Relaxed structures: P-6c2 BaTiSi3O9(0001) on Fd-3m Si(111)

2 cells of BaTiSi3O9(0001) on 6 of Si(111), with [1-210] along [1-21]; the film is strained by +0.3% and +0.3% in the plane and −0.2% along its normal. The learned potential PET-MAD placed the film on the substrate, for up to three pairs of terminations. DFT then relaxed up to 6 Å on each side of the interface, with the rest of the substrate held and the rest of the film rigid, and the same atoms of each slab alone.

The interface (8 Ba, 6 H, 72 O, 120 Si and 8 Ti atoms), relaxed in r2SCAN+rVV10:
214
Lattice="0 6.6516 0 -11.5209 0 0 0 0 60.48" pbc="T T F"
H -11.509 0.006 7.675
H -7.669 0.006 7.675
H -3.829 0.006 7.675
H -9.589 3.332 7.675
H -5.749 3.332 7.675
H -1.909 3.332 7.675
Si -11.512 0.004 9.169
Si -7.672 0.004 9.169
Si -3.832 0.004 9.169
Si -9.592 3.33 9.169
Si -5.752 3.33 9.169
Si -1.911 3.33 9.169
Si -9.593 1.111 9.925
Si -5.753 1.111 9.925
Si -1.913 1.111 9.925
Si -11.513 4.437 9.925
Si -7.673 4.437 9.925
Si -3.833 4.437 9.925
Si -9.591 1.112 12.274
Si -5.751 1.112 12.274
Si -1.911 1.112 12.274
Si -11.512 4.438 12.274
Si -7.671 4.438 12.274
Si -3.831 4.438 12.274
Si -11.511 2.22 13.054
Si -7.671 2.22 13.054
Si -3.831 2.22 13.054
Si -9.591 5.546 13.054
Si -5.751 5.546 13.054
Si -1.911 5.546 13.054
Si -7.681 2.217 15.4
Si -3.84 2.217 15.4
Si 0 2.217 15.4
Si -9.601 5.543 15.4
Si -5.76 5.543 15.4
Si -1.92 5.543 15.4
Si -7.681 0 16.184
Si -3.84 0 16.184
Si 0 0 16.184
Si -9.601 3.326 16.184
Si -5.76 3.326 16.184
Si -1.92 3.326 16.184
Si -7.681 0 18.536
Si -3.84 0 18.536
Si 0 0 18.536
Si -9.601 3.326 18.536
Si -5.76 3.326 18.536
Si -1.92 3.326 18.536
Si -9.601 1.109 19.32
Si -5.76 1.109 19.32
Si -1.92 1.109 19.32
Si -7.681 4.434 19.32
Si -3.84 4.434 19.32
Si 0 4.434 19.32
Si -9.601 1.109 21.672
Si -5.76 1.109 21.672
Si -1.92 1.109 21.672
Si -7.681 4.434 21.672
Si -3.84 4.434 21.672
Si 0 4.434 21.672
Si -7.681 2.217 22.456
Si -3.84 2.217 22.456
Si 0 2.217 22.456
Si -9.601 5.543 22.456
Si -5.76 5.543 22.456
Si -1.92 5.543 22.456
Si -7.681 2.217 24.807
Si -3.84 2.217 24.807
Si 0 2.217 24.807
Si -9.601 5.543 24.807
Si -5.76 5.543 24.807
Si -1.92 5.543 24.807
Si -7.681 0 25.591
Si -3.84 0 25.591
Si 0 0 25.591
Si -9.601 3.326 25.591
Si -5.76 3.326 25.591
Si -1.92 3.326 25.591
Si -7.676 0.04 27.935
Si -9.648 3.302 27.933
Si -5.747 3.321 27.938
Si -1.905 3.357 27.947
Si -11.515 6.622 27.965
Si -3.843 6.649 27.955
Si -7.713 4.443 28.554
Si -1.914 1.136 28.667
Si -9.613 1.094 28.764
Si -5.744 1.119 28.777
Si -3.836 4.428 28.764
Si -11.512 4.416 28.85
Si -7.716 4.429 30.834
Si -1.902 1.133 30.987
Si -9.61 1.044 31.134
Si -3.82 4.38 31.138
Si -5.725 1.107 31.161
Si -11.467 4.364 31.275
Si -7.688 2.287 31.732
Si -5.843 5.472 31.707
Si -1.893 5.605 31.777
Si -0.034 2.089 32.027
Si -3.762 2.154 32.002
Si -9.481 5.474 31.974
O -7.737 2.734 33.322
O -6.283 5.277 33.289
O -1.918 6.059 33.374
Si -9.305 5.939 34.321
Si -11.306 1.511 34.364
Si -3.598 2.593 34.366
O -2.476 3.79 34.519
O -10.811 6.6 34.521
O -8.229 0.506 34.551
Si -8.412 2.123 34.648
Si -5.529 4.84 34.634
O -10.003 2.458 34.715
O -5.073 3.278 34.658
Si -2.624 5.41 34.666
O -4.199 5.766 34.691
O -3.421 1.551 35.581
O -0.789 1.839 35.579
O -9.121 4.911 35.551
O -7.644 2.656 35.935
O -6.408 5.234 35.895
O -1.884 5.91 35.979
Ti -2.001 1.011 36.847
Ba -0.018 4.267 36.802
Ba -5.804 1.026 36.902
Ti -7.779 4.351 36.887
O -0.617 0.24 37.948
O -1.994 2.639 37.937
O -3.422 0.308 37.978
O -6.423 3.519 37.995
O -9.208 3.638 37.981
O -7.763 5.971 37.953
Si -11.352 0.558 39.309
O -8.227 1.49 39.309
O -10.805 2.104 39.308
Si -9.285 2.741 39.309
O -4.281 2.883 39.308
Si -2.67 3.179 39.31
Si -5.592 3.884 39.309
O -2.467 4.815 39.309
O -5.044 5.43 39.308
Si -3.525 6.067 39.309
O -10.041 6.209 39.308
Si -8.43 6.505 39.31
O -3.426 0.298 40.65
O -9.187 3.624 40.65
O -0.641 0.2 40.651
O -1.953 2.655 40.65
O -6.402 3.525 40.651
O -7.713 5.981 40.65
Ba -5.846 1.051 41.75
Ba -0.085 4.377 41.75
Ti -2.007 1.051 41.751
Ti -7.767 4.377 41.751
O -3.425 1.807 42.852
O -0.649 1.902 42.854
O -7.71 2.77 42.851
O -9.185 5.133 42.852
O -6.409 5.228 42.854
O -1.95 6.096 42.851
O -10.8 0.002 44.191
O -8.213 0.61 44.194
Si -11.354 1.544 44.193
Si -8.426 2.244 44.192
O -10.039 2.537 44.191
Si -3.518 2.69 44.192
O -5.039 3.328 44.191
O -2.452 3.936 44.194
Si -5.593 4.87 44.193
Si -2.666 5.57 44.192
O -4.279 5.863 44.191
Si -9.278 6.016 44.192
O -3.425 1.808 45.533
O -0.646 1.902 45.533
O -7.71 2.772 45.531
O -9.185 5.134 45.533
O -6.406 5.228 45.533
O -1.95 6.098 45.531
Ba -5.847 1.049 46.636
Ti -2.008 1.051 46.634
Ti -7.768 4.377 46.634
Ba -0.086 4.375 46.636
O -3.475 0.327 47.635
O -9.26 3.636 47.74
O -0.677 0.176 47.817
O -1.846 2.605 47.755
O -6.493 3.498 47.786
O -7.705 5.929 47.793
O -4.255 2.857 48.846
O -2.461 4.831 48.827
O -8.245 1.505 48.954
Si -9.345 2.7 49.035
Si -2.663 3.217 48.982
Si -5.517 3.872 48.998
O -5.021 5.419 48.973
Si -3.494 6.089 48.974
O -10.035 6.201 49.129
Si -8.44 6.542 49.082
Si -11.406 0.493 49.189
O -10.846 2.061 49.168
O -3.354 0.281 50.302
O -2.111 2.864 50.442
O -9.161 3.511 50.437
O -6.135 3.519 50.468
O -7.715 6.132 50.483
O -0.635 0.11 50.554
Ti -7.66 4.381 51.169
Ba -0.056 4.185 51.441
Ba -5.343 1.091 51.591
Ti -1.904 1.337 51.617
O -0.639 2.142 52.511
O -3.259 1.208 52.733
O -7.632 4.36 52.811

The strained slab of P-6c2 BaTiSi3O9(0001) alone (8 Ba, 72 O, 24 Si and 8 Ti atoms), relaxed in r2SCAN+rVV10:
112
Lattice="0 6.6516 0 -11.5209 0 0 0 0 33.6" pbc="T T F"
O -9.003 4.115 7.193
O -6.981 5.643 7.234
O -1.455 0.22 7.263
O -8.427 0.984 7.458
O -10.646 2.195 7.614
O -5.019 3.667 7.653
O -2.422 4.265 7.729
Si -8.685 5.841 7.733
O -4.243 6.14 7.716
Si -8.987 2.539 7.797
O -10.5 6.179 7.835
Si -11.503 0.811 7.973
Si -5.645 5.212 8.005
Si -2.613 5.952 8.008
Si -3.579 3.254 8.193
O -3.381 2.037 9.124
O -8.218 2.854 9.253
O -0.571 1.402 9.38
O -8.637 5.553 9.351
O -5.971 5.14 9.578
O -2.256 5.988 9.564
Ba -11.363 4.201 9.933
Ba -6.049 1.031 10.441
Ti -7.733 4.365 10.446
Ti -1.971 0.981 10.597
O -1.955 2.651 11.532
O -0.702 0.123 11.619
O -3.493 0.371 11.598
O -6.419 3.457 11.572
O -9.199 3.657 11.563
O -7.65 5.938 11.632
Si -11.357 0.557 12.9
O -8.232 1.489 12.901
O -10.809 2.104 12.899
Si -9.29 2.74 12.901
O -4.285 2.883 12.9
Si -2.674 3.179 12.902
Si -5.597 3.883 12.9
O -2.472 4.815 12.901
O -5.049 5.43 12.899
Si -3.529 6.066 12.901
O -10.046 6.209 12.9
Si -8.435 6.504 12.902
O -0.646 0.199 14.243
O -3.431 0.297 14.242
O -1.957 2.654 14.242
O -6.406 3.525 14.243
O -9.191 3.623 14.242
O -7.718 5.98 14.242
Ba -5.85 1.05 15.342
Ti -2.012 1.05 15.343
Ti -7.772 4.376 15.343
Ba -0.09 4.376 15.342
O -3.43 1.807 16.444
O -0.653 1.901 16.446
O -7.715 2.769 16.443
O -9.19 5.133 16.444
O -6.414 5.227 16.446
O -1.955 6.095 16.443
O -10.804 0.002 17.783
O -8.218 0.61 17.785
Si -11.358 1.544 17.785
Si -8.431 2.244 17.784
O -10.044 2.536 17.782
Si -3.523 2.69 17.783
O -5.044 3.327 17.783
O -2.457 3.935 17.785
Si -5.598 4.87 17.785
Si -2.67 5.569 17.784
O -4.283 5.862 17.782
Si -9.283 6.015 17.783
O -3.43 1.807 19.124
O -0.65 1.902 19.125
O -7.715 2.772 19.123
O -9.19 5.133 19.124
O -6.411 5.228 19.125
O -1.955 6.098 19.123
Ba -5.851 1.048 20.228
Ti -2.012 1.05 20.226
Ti -7.773 4.376 20.226
Ba -0.091 4.374 20.228
O -3.48 0.327 21.227
O -1.851 2.604 21.346
O -9.265 3.635 21.332
O -0.682 0.176 21.408
O -6.498 3.498 21.378
O -7.71 5.928 21.385
O -4.259 2.857 22.437
O -2.465 4.83 22.419
O -8.25 1.505 22.545
Si -9.349 2.7 22.626
Si -2.668 3.217 22.574
Si -5.522 3.872 22.59
O -5.026 5.418 22.565
Si -3.499 6.088 22.566
O -10.04 6.2 22.721
Si -8.444 6.541 22.673
Si -11.411 0.492 22.78
O -10.851 2.06 22.76
O -3.358 0.28 23.893
O -2.116 2.863 24.034
O -9.166 3.51 24.028
O -0.64 0.109 24.146
O -6.14 3.519 24.059
O -7.72 6.132 24.075
Ti -7.664 4.38 24.761
Ba -0.06 4.184 25.033
Ba -5.348 1.09 25.183
Ti -1.909 1.337 25.209
O -0.644 2.142 26.103
O -3.263 1.207 26.325
O -7.637 4.36 26.403

The interface (8 Ba, 6 H, 72 O, 120 Si and 8 Ti atoms), relaxed in r2SCAN+rVV10:
214
Lattice="0 6.6516 0 -11.5209 0 0 0 0 57.6" pbc="T T F"
H -11.509 0.006 6.503
H -7.669 0.006 6.503
H -3.829 0.006 6.503
H -9.589 3.332 6.503
H -5.749 3.332 6.503
H -1.909 3.332 6.503
Si -11.512 0.004 7.997
Si -7.672 0.004 7.997
Si -3.832 0.004 7.997
Si -9.592 3.33 7.997
Si -5.752 3.33 7.997
Si -1.911 3.33 7.997
Si -9.593 1.111 8.753
Si -5.753 1.111 8.753
Si -1.913 1.111 8.753
Si -11.513 4.437 8.753
Si -7.673 4.437 8.753
Si -3.833 4.437 8.753
Si -9.591 1.112 11.102
Si -5.751 1.112 11.102
Si -1.911 1.112 11.102
Si -11.512 4.438 11.102
Si -7.671 4.438 11.102
Si -3.831 4.438 11.102
Si -11.511 2.22 11.881
Si -7.671 2.22 11.881
Si -3.831 2.22 11.881
Si -9.591 5.546 11.881
Si -5.751 5.546 11.881
Si -1.911 5.546 11.881
Si -7.681 2.217 14.228
Si -3.84 2.217 14.228
Si 0 2.217 14.228
Si -9.601 5.543 14.228
Si -5.76 5.543 14.228
Si -1.92 5.543 14.228
Si -7.681 0 15.012
Si -3.84 0 15.012
Si 0 0 15.012
Si -9.601 3.326 15.012
Si -5.76 3.326 15.012
Si -1.92 3.326 15.012
Si -7.681 0 17.364
Si -3.84 0 17.364
Si 0 0 17.364
Si -9.601 3.326 17.364
Si -5.76 3.326 17.364
Si -1.92 3.326 17.364
Si -9.601 1.109 18.148
Si -5.76 1.109 18.148
Si -1.92 1.109 18.148
Si -7.681 4.434 18.148
Si -3.84 4.434 18.148
Si 0 4.434 18.148
Si -9.601 1.109 20.499
Si -5.76 1.109 20.499
Si -1.92 1.109 20.499
Si -7.681 4.434 20.499
Si -3.84 4.434 20.499
Si 0 4.434 20.499
Si -7.681 2.217 21.283
Si -3.84 2.217 21.283
Si 0 2.217 21.283
Si -9.601 5.543 21.283
Si -5.76 5.543 21.283
Si -1.92 5.543 21.283
Si -7.681 2.217 23.635
Si -3.84 2.217 23.635
Si 0 2.217 23.635
Si -9.601 5.543 23.635
Si -5.76 5.543 23.635
Si -1.92 5.543 23.635
Si -7.681 0 24.419
Si -3.84 0 24.419
Si 0 0 24.419
Si -9.601 3.326 24.419
Si -5.76 3.326 24.419
Si -1.92 3.326 24.419
Si -3.867 0.038 26.778
Si -5.809 3.299 26.771
Si -1.884 3.324 26.765
Si -9.604 3.357 26.777
Si -7.641 6.64 26.775
Si -0.017 6.642 26.778
Si -9.583 1.107 27.42
Si -3.853 4.422 27.364
Si -1.932 1.116 27.585
Si -11.511 4.447 27.647
Si -7.694 4.442 27.635
Si -5.773 1.12 27.684
Si -3.874 4.382 29.638
Si -9.56 1.113 29.711
Si -2.011 1.195 29.96
Si -7.757 4.45 30.031
Si -5.808 1.196 30.104
Si -11.481 4.517 30.059
Si -11.443 2.189 30.57
Si -5.682 5.517 30.598
Si -2.054 5.516 30.556
Si -7.852 2.174 30.916
Si -3.879 2.392 30.915
Si -9.598 5.743 30.913
O -11.121 1.837 32.196
O -5.319 5.18 32.211
O -2.463 5.338 32.176
Ti -9.691 1.086 33.13
Ti -3.838 4.483 33.152
Ba -1.902 1.011 33.411
Ba -7.575 4.403 33.441
O -8.194 0.26 34.169
O -2.463 3.488 34.225
O -10.934 0.185 34.251
O -9.488 2.638 34.266
O -5.179 3.533 34.252
O -3.754 5.944 34.387
Si -7.434 0.569 35.553
O -6.854 2.1 35.624
Si -5.317 2.71 35.613
O -0.332 2.843 35.571
Si -10.239 3.133 35.602
Si -1.656 3.844 35.559
O -10.007 4.764 35.644
O -1.08 5.383 35.587
Si -11.076 5.999 35.621
O -6.128 6.198 35.605
O -4.274 1.455 35.686
Si -4.516 6.482 35.684
O -8.266 0.175 36.878
O -11.016 0.262 36.938
O -9.539 2.605 36.947
O -2.464 3.506 36.912
O -5.246 3.624 36.934
O -3.801 5.973 37.024
Ti -9.579 1.004 38.045
Ba -1.897 1.004 38.044
Ba -7.657 4.33 38.044
Ti -3.818 4.33 38.045
O -10.997 1.761 39.146
O -8.22 1.855 39.148
O -3.761 2.723 39.145
O -5.236 5.086 39.146
O -2.46 5.181 39.148
O -9.522 6.049 39.145
O -4.264 0.563 40.488
Si -7.404 1.498 40.487
Si -4.477 2.197 40.486
O -6.09 2.49 40.485
Si -11.09 2.643 40.486
O -1.09 3.281 40.485
O -10.024 3.889 40.488
Si -1.644 4.823 40.487
Si -10.237 5.523 40.486
O -0.33 5.816 40.485
Si -5.329 5.969 40.486
O -6.851 6.607 40.485
O -10.997 1.761 41.827
O -8.217 1.856 41.827
O -3.761 2.726 41.825
O -5.236 5.087 41.827
O -2.457 5.181 41.827
O -9.522 6.051 41.825
Ti -9.579 1.004 42.928
Ba -1.897 1.002 42.931
Ba -7.658 4.328 42.931
Ti -3.819 4.33 42.928
O -8.215 0.149 44.029
O -10.999 0.254 44.03
O -9.523 2.606 44.031
O -2.455 3.475 44.029
O -5.238 3.58 44.03
O -3.763 5.932 44.031
Si -7.403 0.511 45.368
O -4.278 1.443 45.369
O -6.856 2.058 45.368
Si -5.336 2.694 45.369
O -0.332 2.837 45.368
Si -10.241 3.132 45.37
Si -1.643 3.837 45.368
O -10.039 4.769 45.369
O -1.095 5.383 45.368
Si -11.097 6.02 45.369
O -6.092 6.162 45.368
Si -4.481 6.458 45.37
O -9.451 2.562 46.632
O -2.511 3.397 46.645
O -8.224 0.084 46.699
O -11.008 0.292 46.705
O -5.294 3.654 46.668
O -3.759 5.933 46.74
Ti -3.775 4.259 47.676
Ti -9.538 0.989 47.824
Ba -7.903 4.315 47.849
Ba -1.656 0.864 48.293
O -7.763 1.77 48.695
O -4.056 2.615 48.711
O -10.429 2.179 48.921
O -2.378 4.678 48.886
O -10.021 6.129 49.015
O -5.182 5.315 49.145
Si -5.377 6.53 50.075
Si -7.442 1.837 50.266
Si -4.41 2.579 50.265
Si -1.787 4.094 50.295
O -0.788 2.807 50.424
O -4.22 0.889 50.546
Si -10.487 2.461 50.54
Si -10.792 5.818 50.477
O -6.816 0.286 50.626
O -6.037 2.762 50.576
O -0.932 5.476 50.661
O -10.229 4.262 50.814
O -8.778 2.269 51.034
O -3.263 3.504 51.01
O -10.813 0.747 51.07

The strained slab of P-6c2 BaTiSi3O9(0001) alone (8 Ba, 72 O, 24 Si and 8 Ti atoms), relaxed in r2SCAN+rVV10:
112
Lattice="0 6.6516 0 -11.5209 0 0 0 0 33.6" pbc="T T F"
O -9.535 1.024 7.195
O -5.038 4.526 7.29
O -2.394 5.387 7.523
Ba -7.147 4.37 8.381
Ti -3.692 4.636 8.411
Ba -1.855 0.867 8.46
Ti -9.506 1.022 8.838
O -7.978 0.144 9.527
O -9.52 2.768 9.545
O -2.455 3.387 9.488
O -11.02 0.177 9.585
O -3.885 6.186 9.56
O -5.171 3.594 9.72
Si -1.697 3.776 10.843
O -0.323 2.842 10.895
Si -10.249 3.193 10.938
O -1.155 5.345 10.873
Si -7.34 0.503 10.989
O -6.845 2.053 11.005
Si -5.324 2.734 11.035
O -10.07 4.812 11.04
Si -11.181 6 10.979
Si -4.469 6.521 11.013
O -6.062 6.153 11.118
O -4.286 1.482 11.188
O -8.302 0.141 12.217
O -9.524 2.587 12.236
O -2.496 3.459 12.211
O -11.077 0.279 12.277
O -3.676 5.894 12.251
O -5.306 3.613 12.382
Ti -9.589 1.014 13.376
Ba -1.907 1.014 13.375
Ba -7.667 4.34 13.375
Ti -3.828 4.34 13.376
O -11.007 1.77 14.477
O -8.231 1.865 14.479
O -3.771 2.733 14.476
O -5.246 5.096 14.477
O -2.47 5.191 14.479
O -9.532 6.059 14.476
O -4.274 0.573 15.819
Si -7.415 1.507 15.818
Si -4.487 2.207 15.817
O -6.1 2.5 15.816
Si -11.1 2.653 15.817
O -1.1 3.291 15.816
O -10.034 3.899 15.819
Si -1.654 4.833 15.818
Si -10.248 5.533 15.817
O -0.34 5.826 15.816
Si -5.34 5.979 15.817
O -6.861 6.617 15.816
O -11.007 1.771 17.158
O -8.227 1.865 17.158
O -3.771 2.735 17.156
O -5.247 5.097 17.158
O -2.467 5.191 17.158
O -9.532 6.061 17.156
Ti -9.59 1.014 18.259
Ba -1.908 1.012 18.262
Ba -7.668 4.338 18.262
Ti -3.829 4.34 18.259
O -8.225 0.159 19.36
O -11.009 0.264 19.361
O -9.533 2.616 19.362
O -2.465 3.485 19.36
O -5.249 3.589 19.361
O -3.773 5.941 19.362
Si -7.413 0.521 20.699
O -4.288 1.452 20.7
O -6.866 2.067 20.699
Si -5.346 2.704 20.7
O -0.342 2.846 20.699
Si -10.251 3.142 20.701
Si -1.653 3.847 20.699
O -10.049 4.778 20.7
O -1.105 5.393 20.699
Si -11.107 6.029 20.7
O -6.102 6.172 20.699
Si -4.491 6.468 20.701
O -8.234 0.093 22.03
O -11.018 0.301 22.036
O -9.461 2.572 21.963
O -2.521 3.406 21.976
O -5.304 3.664 21.999
O -3.769 5.943 22.071
Ti -3.785 4.268 23.007
Ti -9.548 0.999 23.155
Ba -7.913 4.324 23.18
Ba -1.666 0.873 23.624
O -7.773 1.78 24.026
O -4.066 2.625 24.042
O -2.388 4.688 24.217
O -10.439 2.189 24.252
O -10.031 6.139 24.346
O -5.192 5.325 24.476
Si -5.387 6.54 25.406
Si -7.452 1.847 25.597
Si -4.42 2.589 25.596
Si -1.797 4.104 25.626
O -0.798 2.817 25.755
Si -10.802 5.828 25.808
O -4.23 0.898 25.877
Si -10.497 2.471 25.871
O -6.047 2.772 25.907
O -6.826 0.296 25.957
O -0.942 5.486 25.992
O -10.239 4.272 26.145
O -3.273 3.513 26.341
O -10.823 0.756 26.401
O -8.788 2.279 26.365
